Computed properties of CaMnSbBr (Pmm2)

CaMnSbBr was modelled from CaTiAsI (Pmm2; itself a randomly generated crystal) by replacing I by Br, then replacing Ti by Mn, then replacing As by Sb.

How was it computed?
We optimised the atoms and lattice with plane-wave PBEsol, keeping the symmetry. For comparison we relaxed it with the machine-learned potential MACE-MPA-0.

Computing times, on virtual CPUs of a shared Intel Xeon (Granite Rapids) server
Method | k-points | One run
PBEsol | 7×8×8 | 2.3 min on 1 CPU
MACE-MPA-0 | n/a | under 1 s on 1 CPU
One run is the wall time to compute the 4-atom cell from scratch, at fixed geometry with those k-points, plus any analysis of its bands, orbitals and charges, which differs between methods.

The density of states is a broadened average over interpolated bands, and can be 20% or more from the value at the Fermi level itself. The orbitals' densities at the program's own Fermi level add up to more than the PBEsol density of states. Two such values in three are over 10% too low, and some by half. The formation energy's elemental references include the Br2 molecule and antiferromagnetic fcc Mn. The Fermi velocity is from interpolated bands, which at times puts it 10 to 20% too low. Bulk CaMnSbBr was computed with parallel spins. At its relaxed geometry under PBEsol, the lower of two antiparallel starts ends about 85 meV per magnetic atom lower, so the moment, gap and stability given are not the ground state's.

Where are the atoms?
The crystal is orthorhombic (Pmm2). Its primitive cell in JSON:
{"lattice_angstrom": [[5.4688, 0.0, 0.0], [0.0, 4.4172, 0.0], [0.0, 0.0, 4.5397]], "species": ["Ca", "Mn", "Sb", "Br"], "fractional": [[0.5, 0.5, 0.9296], [0.0, 0.0, 0.5268], [0.5, 0.0, 0.424], [0.0, 0.5, 0.8833]]}

What is known of its stability?
At 0 K, MACE-MPA-0 finds a vibration that is very soft or unstable.

What does the calculation predict?
Formation energy (eV/atom): PBEsol gives −0.565, MACE-MPA-0 gives −0.690
Spin moment per atom (μB): PBEsol gives 1.23
Volume per atom (Å³): PBEsol gives 27.42, MACE-MPA-0 gives 29.51
Bulk modulus (GPa): MACE-MPA-0 gives 35
Density of states at E_F (states/eV per atom): PBEsol gives 0.23
Mean Fermi velocity (10⁵ m/s): PBEsol gives 2.1

It has no band gap in PBEsol, and the states at the Fermi level are mainly Mn d.